Relaxed surfaces of Cu3AsSe3S (Cm)

Miller indices refer to the conventional cell with roughly a = 7.8 Å, b = 7.8 Å, c = 6.7 Å, beta = 125.3°. A slab's termination, or an adsorbate's site, needn't be the most stable one. Unless it was free, the lattice is the bulk crystal's, which may come from another functional.

A (221) slab with O added as an adsorbate (As10Cu30OS10Se30), relaxed in RPBE with the first 48 atoms held:
81
Lattice="11.2506 0 0 0.0957 15.8207 0 0 0 22.2731" pbc="T T F"
Se 1.405 8.005 5.803
Se 7.031 8.005 5.803
As 2.901 9.944 5.791
As 8.526 9.944 5.791
Se 1.57 15.7 5.788
Se 7.195 15.7 5.788
Se 1.241 4.054 5.933
Se 6.866 4.054 5.933
S 1.419 11.666 5.964
S 7.044 11.666 5.964
Cu 2.424 13.62 6.4
Cu 8.049 13.62 6.4
Cu 2.288 1.947 6.46
Cu 7.914 1.947 6.46
Cu 2.475 6.035 6.58
Cu 8.101 6.035 6.58
Cu 5.629 7.88 7.775
Cu 11.254 7.88 7.775
Cu 5.687 11.772 7.824
Cu 11.312 11.772 7.824
Cu 0.3 15.778 7.81
Cu 5.925 15.778 7.81
Se 4.178 1.841 7.892
Se 9.804 1.841 7.892
As 5.51 4.012 7.922
As 11.136 4.012 7.922
S 4.241 6.027 7.936
S 9.867 6.027 7.936
Se 4.187 9.847 7.945
Se 9.812 9.847 7.945
Se 4.316 13.848 7.862
Se 9.941 13.848 7.862
Cu 2.847 5.93 9.791
Cu 8.472 5.93 9.791
Se 1.397 7.941 9.836
Se 7.023 7.941 9.836
S 1.33 0.017 9.877
S 6.956 0.017 9.877
Cu 2.69 1.868 9.88
Cu 8.315 1.868 9.88
Se 1.396 3.938 9.931
Se 7.021 3.938 9.931
Se 1.388 11.809 9.891
Se 7.013 11.809 9.891
As 2.793 13.875 9.9
As 8.418 13.875 9.9
Cu 2.884 9.882 9.983
Cu 8.509 9.882 9.983
Cu 5.7 0.083 11.831
Se 4.167 2.003 11.788
Se 9.78 1.997 11.791
S 4.27 9.982 11.85
Cu 0.085 0.07 11.86
Se 4.182 5.826 11.872
Se 9.811 5.823 11.861
As 5.566 7.937 11.883
As 11.186 7.938 11.88
S 9.887 9.975 11.852
Se 4.316 13.845 11.912
Se 9.949 13.84 11.906
Cu 0.06 3.894 12.037
Cu 5.684 3.893 12.012
Cu 0.118 11.788 12.052
Cu 5.746 11.795 12.054
Cu 2.494 9.928 13.202
Cu 8.118 9.921 13.218
Cu 2.32 5.814 13.364
Cu 7.954 5.797 13.361
Cu 2.434 13.979 13.37
Cu 8.073 14.004 13.373
S 7.067 3.811 13.818
As 2.776 2.039 13.949
S 1.359 3.896 13.894
Se 1.292 7.933 13.873
Se 6.927 7.914 13.874
Se 1.205 0.106 14.017
Se 6.91 0.207 13.951
As 8.52 2.048 13.974
Se 1.507 11.909 13.977
Se 7.166 11.928 13.958
O 3.788 2.081 15.243

A (221) slab with O added as an adsorbate (As10Cu30OS10Se30), relaxed in RPBE with the first 48 atoms held:
81
Lattice="11.2506 0 0 0.0957 15.8207 0 0 0 22.2731" pbc="T T F"
Se 1.275 0.21 5.822
Se 6.9 0.21 5.822
As 2.882 2.054 5.786
As 8.508 2.054 5.786
Se 1.538 11.923 5.811
Se 7.163 11.923 5.811
S 1.422 3.81 5.943
S 7.047 3.81 5.943
Se 1.294 7.913 5.903
Se 6.92 7.913 5.903
Cu 2.314 5.794 6.417
Cu 7.939 5.794 6.417
Cu 2.439 14 6.391
Cu 8.064 14 6.391
Cu 2.49 9.917 6.56
Cu 8.115 9.917 6.56
Cu 0.12 11.791 7.719
Cu 5.745 11.791 7.719
Cu 0.05 3.885 7.767
Cu 5.675 3.885 7.767
Cu 0.06 0.074 7.949
Cu 5.685 0.074 7.949
Se 4.184 5.821 7.903
Se 9.809 5.821 7.903
As 5.557 7.935 7.894
As 11.182 7.935 7.894
S 4.263 9.982 7.919
S 9.888 9.982 7.919
Se 4.321 13.844 7.858
Se 9.946 13.844 7.858
Se 4.141 1.997 7.968
Se 9.766 1.997 7.968
Se 1.396 3.938 9.842
Se 7.021 3.938 9.842
Cu 2.884 9.882 9.791
Cu 8.509 9.882 9.791
S 1.33 0.017 9.896
S 6.956 0.017 9.896
Cu 2.69 1.868 9.893
Cu 8.315 1.868 9.893
Se 1.397 7.941 9.938
Se 7.023 7.941 9.938
Se 1.388 11.809 9.882
Se 7.013 11.809 9.882
As 2.793 13.875 9.873
As 8.418 13.875 9.873
Cu 2.847 5.93 9.983
Cu 8.472 5.93 9.983
S 4.239 6.021 11.838
S 9.868 6.024 11.832
Se 4.22 9.845 11.804
Se 9.826 9.844 11.813
Se 4.187 1.839 11.877
Se 9.801 1.849 11.88
As 5.522 4.009 11.855
As 11.143 4.011 11.855
Se 4.314 13.849 11.915
Se 9.952 13.849 11.9
Cu 5.638 7.87 12.002
Cu 11.264 7.871 12.037
Cu 0.08 11.775 11.98
Cu 5.699 11.774 11.958
Cu 0.296 15.783 11.959
Cu 5.924 15.77 11.967
Cu 2.487 6.01 13.213
Cu 8.108 6.051 13.196
Cu 2.303 1.942 13.306
Cu 7.921 1.953 13.323
Cu 2.429 13.637 13.377
Cu 8.076 13.629 13.375
Se 6.877 4.061 13.845
S 7.069 11.679 13.8
Se 1.241 4.033 13.854
As 2.798 9.931 13.929
S 1.353 11.757 13.879
Se 1.356 7.909 14.028
Se 7.034 8.014 13.97
As 8.536 9.948 13.967
Se 1.547 15.712 13.987
Se 7.203 15.701 13.981
O 3.812 10.022 15.218

A (221) slab with O added as an adsorbate (As10Cu30OS10Se30), relaxed in RPBE with the first 48 atoms held:
81
Lattice="11.2506 0 0 0.0957 15.8207 0 0 0 22.2731" pbc="T T F"
Se 1.405 8.005 5.803
Se 7.031 8.005 5.803
As 2.901 9.944 5.791
As 8.526 9.944 5.791
Se 1.57 15.7 5.788
Se 7.195 15.7 5.788
Se 1.241 4.054 5.933
Se 6.866 4.054 5.933
S 1.419 11.666 5.964
S 7.044 11.666 5.964
Cu 2.424 13.62 6.4
Cu 8.049 13.62 6.4
Cu 2.288 1.947 6.46
Cu 7.914 1.947 6.46
Cu 2.475 6.035 6.58
Cu 8.101 6.035 6.58
Cu 5.629 7.88 7.775
Cu 11.254 7.88 7.775
Cu 5.687 11.772 7.824
Cu 11.312 11.772 7.824
Cu 0.3 15.778 7.81
Cu 5.925 15.778 7.81
Se 4.178 1.841 7.892
Se 9.804 1.841 7.892
As 5.51 4.012 7.922
As 11.136 4.012 7.922
S 4.241 6.027 7.936
S 9.867 6.027 7.936
Se 4.187 9.847 7.945
Se 9.812 9.847 7.945
Se 4.316 13.848 7.862
Se 9.941 13.848 7.862
Cu 2.847 5.93 9.791
Cu 8.472 5.93 9.791
Se 1.397 7.941 9.836
Se 7.023 7.941 9.836
S 1.33 0.017 9.877
S 6.956 0.017 9.877
Cu 2.69 1.868 9.88
Cu 8.315 1.868 9.88
Se 1.396 3.938 9.931
Se 7.021 3.938 9.931
Se 1.388 11.809 9.891
Se 7.013 11.809 9.891
As 2.793 13.875 9.9
As 8.418 13.875 9.9
Cu 2.884 9.882 9.983
Cu 8.509 9.882 9.983
Cu 5.719 0.111 11.836
Se 9.792 1.944 11.809
Se 4.14 2.007 11.826
S 9.877 9.937 11.844
S 4.28 9.964 11.847
Cu 0.095 0.002 11.861
Se 4.192 5.842 11.872
Se 9.822 5.807 11.871
As 5.57 7.941 11.885
As 11.184 7.922 11.877
Se 4.318 13.825 11.886
Se 9.931 13.785 11.914
Cu 0.053 3.844 11.991
Cu 5.675 3.889 11.992
Cu 0.123 11.732 12.044
Cu 5.789 11.764 12.071
Cu 8.118 9.921 13.231
Cu 2.472 10.006 13.192
Cu 7.952 5.798 13.35
Cu 2.403 13.634 13.25
Cu 2.318 5.858 13.354
Cu 8.06 13.996 13.387
S 7.07 3.804 13.806
S 1.431 3.866 13.824
Se 6.922 7.908 13.883
Se 1.288 7.969 13.87
Se 6.902 0.205 13.97
As 8.524 2.041 13.988
Se 7.158 11.918 13.995
As 3.146 2.381 14.138
Se 1.262 11.788 14.139
Se 1.116 15.445 14.062
O 2.367 0.831 14.63

A (221) slab with O2H added as an adsorbate (As10Cu30HO2S10Se30), relaxed in RPBE with the first 48 atoms held:
83
Lattice="11.2506 0 0 0.0957 15.8207 0 0 0 22.2731" pbc="T T F"
Se 1.405 8.005 5.803
Se 7.031 8.005 5.803
As 2.901 9.944 5.791
As 8.526 9.944 5.791
Se 1.57 15.7 5.788
Se 7.195 15.7 5.788
Se 1.241 4.054 5.933
Se 6.866 4.054 5.933
S 1.419 11.666 5.964
S 7.044 11.666 5.964
Cu 2.424 13.62 6.4
Cu 8.049 13.62 6.4
Cu 2.288 1.947 6.46
Cu 7.914 1.947 6.46
Cu 2.475 6.035 6.58
Cu 8.101 6.035 6.58
Cu 5.629 7.88 7.775
Cu 11.254 7.88 7.775
Cu 5.687 11.772 7.824
Cu 11.312 11.772 7.824
Cu 0.3 15.778 7.81
Cu 5.925 15.778 7.81
Se 4.178 1.841 7.892
Se 9.804 1.841 7.892
As 5.51 4.012 7.922
As 11.136 4.012 7.922
S 4.241 6.027 7.936
S 9.867 6.027 7.936
Se 4.187 9.847 7.945
Se 9.812 9.847 7.945
Se 4.316 13.848 7.862
Se 9.941 13.848 7.862
Cu 2.847 5.93 9.791
Cu 8.472 5.93 9.791
Se 1.397 7.941 9.836
Se 7.023 7.941 9.836
S 1.33 0.017 9.877
S 6.956 0.017 9.877
Cu 2.69 1.868 9.88
Cu 8.315 1.868 9.88
Se 1.396 3.938 9.931
Se 7.021 3.938 9.931
Se 1.388 11.809 9.891
Se 7.013 11.809 9.891
As 2.793 13.875 9.9
As 8.418 13.875 9.9
Cu 2.884 9.882 9.983
Cu 8.509 9.882 9.983
Cu 0.054 0.044 11.839
Cu 5.719 0.04 11.835
Se 4.184 2.007 11.799
Se 9.779 2.003 11.794
Se 4.204 5.834 11.853
Se 9.795 5.844 11.874
As 5.566 7.947 11.885
As 11.181 7.939 11.881
S 4.263 9.982 11.853
S 9.88 9.963 11.858
Se 4.317 13.83 11.907
Se 9.951 13.811 11.907
Cu 0.04 3.923 12.011
Cu 5.719 3.905 12.021
Cu 0.124 11.769 12.051
Cu 5.75 11.785 12.056
Cu 2.487 9.922 13.202
Cu 8.114 9.916 13.228
Cu 2.34 5.852 13.328
Cu 7.94 5.805 13.379
Cu 2.43 13.933 13.369
Cu 8.088 13.963 13.391
As 2.57 2.05 13.733
Se 6.965 0.204 13.945
S 7.075 3.81 13.854
S 1.348 3.941 13.907
Se 1.269 7.931 13.889
Se 6.908 7.917 13.89
Se 1.195 0.059 14.023
As 8.565 2.074 13.981
Se 1.474 11.892 14.004
Se 7.139 11.911 13.983
O 3.555 2.259 15.299
H 5.012 1.011 15.388
O 4.091 0.975 15.741

A (221) slab with O2H added as an adsorbate (As10Cu30HO2S10Se30), relaxed in RPBE with the first 48 atoms held:
83
Lattice="11.2506 0 0 0.0957 15.8207 0 0 0 22.2731" pbc="T T F"
Se 1.405 8.005 5.803
Se 7.031 8.005 5.803
As 2.901 9.944 5.791
As 8.526 9.944 5.791
Se 1.57 15.7 5.788
Se 7.195 15.7 5.788
Se 1.241 4.054 5.933
Se 6.866 4.054 5.933
S 1.419 11.666 5.964
S 7.044 11.666 5.964
Cu 2.424 13.62 6.4
Cu 8.049 13.62 6.4
Cu 2.288 1.947 6.46
Cu 7.914 1.947 6.46
Cu 2.475 6.035 6.58
Cu 8.101 6.035 6.58
Cu 5.629 7.88 7.775
Cu 11.254 7.88 7.775
Cu 5.687 11.772 7.824
Cu 11.312 11.772 7.824
Cu 0.3 15.778 7.81
Cu 5.925 15.778 7.81
Se 4.178 1.841 7.892
Se 9.804 1.841 7.892
As 5.51 4.012 7.922
As 11.136 4.012 7.922
S 4.241 6.027 7.936
S 9.867 6.027 7.936
Se 4.187 9.847 7.945
Se 9.812 9.847 7.945
Se 4.316 13.848 7.862
Se 9.941 13.848 7.862
Cu 2.847 5.93 9.791
Cu 8.472 5.93 9.791
Se 1.397 7.941 9.836
Se 7.023 7.941 9.836
S 1.33 0.017 9.877
S 6.956 0.017 9.877
Cu 2.69 1.868 9.88
Cu 8.315 1.868 9.88
Se 1.396 3.938 9.931
Se 7.021 3.938 9.931
Se 1.388 11.809 9.891
Se 7.013 11.809 9.891
As 2.793 13.875 9.9
As 8.418 13.875 9.9
Cu 2.884 9.882 9.983
Cu 8.509 9.882 9.983
Cu 0.087 0.084 11.841
Cu 5.698 0.099 11.83
Se 4.128 1.996 11.813
Se 9.767 1.999 11.809
S 4.32 9.956 11.828
Se 4.175 5.818 11.87
Se 9.813 5.835 11.872
As 5.572 7.918 11.879
As 11.189 7.934 11.891
S 9.86 9.966 11.867
Cu 11.261 11.806 11.931
Se 4.328 13.838 11.898
Se 9.903 13.88 11.915
Cu 0.049 3.889 12.005
Cu 5.667 3.883 12.004
Cu 5.788 11.784 12.085
Cu 2.561 9.798 13.189
Cu 8.093 9.914 13.236
Cu 2.32 5.816 13.366
Cu 7.946 5.793 13.364
Cu 8.014 14.007 13.39
Cu 2.505 14.127 13.377
S 1.416 3.831 13.83
S 7.044 3.814 13.827
Se 1.608 11.933 13.765
Se 1.264 7.914 13.915
Se 6.914 7.902 13.885
Se 1.231 0.231 14.014
Se 6.88 0.226 13.965
As 2.86 2.064 13.998
As 8.504 2.059 13.991
Se 7.166 11.918 14.024
H 9.997 12.028 15.153
O 0.597 11.637 15.396
O 10.739 12.556 15.52

A (221) slab with O2H added as an adsorbate (As10Cu30HO2S10Se30), relaxed in RPBE with the first 48 atoms held:
83
Lattice="11.2506 0 0 0.0957 15.8207 0 0 0 22.2731" pbc="T T F"
Se 1.275 0.21 5.822
Se 6.9 0.21 5.822
As 2.882 2.054 5.786
As 8.508 2.054 5.786
Se 1.538 11.923 5.811
Se 7.163 11.923 5.811
S 1.422 3.81 5.943
S 7.047 3.81 5.943
Se 1.294 7.913 5.903
Se 6.92 7.913 5.903
Cu 2.314 5.794 6.417
Cu 7.939 5.794 6.417
Cu 2.439 14 6.391
Cu 8.064 14 6.391
Cu 2.49 9.917 6.56
Cu 8.115 9.917 6.56
Cu 0.12 11.791 7.719
Cu 5.745 11.791 7.719
Cu 0.05 3.885 7.767
Cu 5.675 3.885 7.767
Cu 0.06 0.074 7.949
Cu 5.685 0.074 7.949
Se 4.184 5.821 7.903
Se 9.809 5.821 7.903
As 5.557 7.935 7.894
As 11.182 7.935 7.894
S 4.263 9.982 7.919
S 9.888 9.982 7.919
Se 4.321 13.844 7.858
Se 9.946 13.844 7.858
Se 4.141 1.997 7.968
Se 9.766 1.997 7.968
Se 1.396 3.938 9.842
Se 7.021 3.938 9.842
Cu 2.884 9.882 9.791
Cu 8.509 9.882 9.791
S 1.33 0.017 9.896
S 6.956 0.017 9.896
Cu 2.69 1.868 9.893
Cu 8.315 1.868 9.893
Se 1.397 7.941 9.938
Se 7.023 7.941 9.938
Se 1.388 11.809 9.882
Se 7.013 11.809 9.882
As 2.793 13.875 9.873
As 8.418 13.875 9.873
Cu 2.847 5.93 9.983
Cu 8.472 5.93 9.983
S 4.249 6.006 11.83
S 9.864 6.014 11.835
Se 4.242 9.832 11.82
Se 9.828 9.858 11.815
Se 4.179 1.838 11.884
Se 9.799 1.853 11.884
As 5.52 3.996 11.857
As 11.135 4.006 11.85
Se 4.317 13.866 11.898
Se 9.939 13.885 11.913
Cu 5.674 7.836 12.002
Cu 11.246 7.863 12.012
Cu 5.719 11.802 11.965
Cu 11.309 11.817 11.962
Cu 0.313 15.797 11.961
Cu 5.938 15.792 11.969
Cu 2.488 5.962 13.192
Cu 8.111 6.004 13.209
Cu 2.285 1.923 13.311
Cu 7.916 1.95 13.326
Cu 8.06 13.639 13.381
Cu 2.432 13.663 13.357
As 2.607 9.915 13.713
S 7.069 11.681 13.827
Se 1.222 4.023 13.859
Se 6.856 4.05 13.861
S 1.36 11.78 13.899
Se 1.349 7.862 14.029
Se 7.091 8.015 13.971
As 8.579 9.978 13.972
Se 1.508 15.705 14.022
Se 7.182 15.709 14.002
H 5.085 8.929 15.336
O 3.605 10.151 15.268
O 4.172 8.883 15.709

A (20-1) slab with O added as an adsorbate (As3Cu9OS3Se9), relaxed in RPBE with the first 12 atoms held:
25
Lattice="6.8609 0 0 -2.2272 6.4893 0 0 0 24.1265" pbc="T T F"
S 3.519 2.387 5.756
Se -1.15 5.72 5.86
Cu 3.116 0.322 6.313
Cu 5.341 3.437 6.313
Cu 2.447 3.151 7.563
Se 0.069 2.547 7.824
Se 2.247 5.598 7.824
As 6.84 0.015 7.883
Se 3.468 2.422 9.788
Cu -1.144 3.393 9.794
S -1.108 5.69 9.815
Cu 1.053 6.47 9.794
Cu -2.226 6.488 11.68
Se -0.09 2.458 11.783
As 2.309 3.25 11.841
Se 2.279 5.776 11.783
Se -1.091 5.678 13.65
S 3.47 2.421 13.765
Cu 3.441 0.101 13.893
Cu 5.655 3.202 13.893
Cu 2.025 3.453 15.217
As -2.213 6.479 15.781
Se -0.06 2.485 15.886
Se 2.264 5.74 15.886
O -1.317 5.84 17.005

A (20-1) slab with O added as an adsorbate (As3Cu9OS3Se9), relaxed in RPBE with the first 12 atoms held:
25
Lattice="6.8609 0 0 -2.2272 6.4893 0 0 0 24.1265" pbc="T T F"
S 3.519 2.387 5.756
Se -1.15 5.72 5.86
Cu 3.116 0.322 6.313
Cu 5.341 3.437 6.313
Cu 2.447 3.151 7.563
Se 0.069 2.547 7.824
Se 2.247 5.598 7.824
As 6.84 0.015 7.883
Se 3.468 2.422 9.788
Cu -1.144 3.393 9.794
S -1.108 5.69 9.815
Cu 1.053 6.47 9.794
Cu 4.629 6.482 11.681
Se -0.1 2.436 11.781
As 2.306 3.26 11.835
Se 2.286 5.781 11.777
Se -1.102 5.697 13.719
Cu 3.447 0.133 13.83
S 3.474 2.454 13.769
Cu 5.674 3.207 13.854
Cu 2.137 3.733 15.088
Se 0.035 2.94 15.906
Se 2.358 5.967 15.884
As 4.783 6.016 16.009
O 0.565 1.218 16.479

A (20-1) slab with O2H added as an adsorbate (As3Cu9HO2S3Se9), relaxed in RPBE with the first 12 atoms held:
27
Lattice="6.8609 0 0 -2.2272 6.4893 0 0 0 24.1265" pbc="T T F"
S 3.519 2.387 5.756
Se -1.15 5.72 5.86
Cu 3.116 0.322 6.313
Cu 5.341 3.437 6.313
Cu 2.447 3.151 7.563
Se 0.069 2.547 7.824
Se 2.247 5.598 7.824
As 6.84 0.015 7.883
Se 3.468 2.422 9.788
Cu -1.144 3.393 9.794
S -1.108 5.69 9.815
Cu 1.053 6.47 9.794
Cu 0.002 0.005 11.695
Se -0.08 2.469 11.793
As 2.317 3.251 11.833
Se 2.278 5.771 11.782
Se -1.08 5.669 13.717
Cu 3.451 0.12 13.836
S 3.455 2.441 13.752
Cu 5.668 3.196 13.863
Cu 1.992 3.44 15.187
As 6.668 0.091 15.57
Se -0.079 2.498 15.94
Se 2.219 5.727 15.896
O -1.808 5.83 17.176
O -0.499 6.358 17.573
H 1.452 0.614 18.144

A (20-1) slab with O2H added as an adsorbate (As3Cu9HO2S3Se9), relaxed in RPBE with the first 12 atoms held:
27
Lattice="6.8609 0 0 -2.2272 6.4893 0 0 0 24.1265" pbc="T T F"
Se -0.066 2.402 5.811
Se 2.34 5.772 5.811
As -2.16 6.442 5.766
Cu 2.03 3.449 6.41
Cu 3.416 0.126 7.78
Cu 5.623 3.217 7.78
S 3.469 2.422 7.86
Se -1.118 5.697 7.902
Se -0.077 2.455 9.847
As 2.287 3.266 9.788
Se 2.286 5.765 9.847
Cu -2.214 6.48 9.932
Se 3.488 2.411 11.813
Cu -1.125 3.419 11.843
S -1.13 5.71 11.834
Cu 1.035 6.453 11.838
As 6.852 0.016 13.805
Se 0.074 2.554 13.812
Se 2.27 5.571 13.775
Cu 2.456 3.126 13.964
Cu 3.128 0.251 15.284
Cu 5.444 3.483 15.385
S 3.592 2.345 15.781
Se -1.183 5.784 15.894
H 1.823 4.396 17.174
O 2.687 2.695 17.251
O 2.679 4.125 17.569
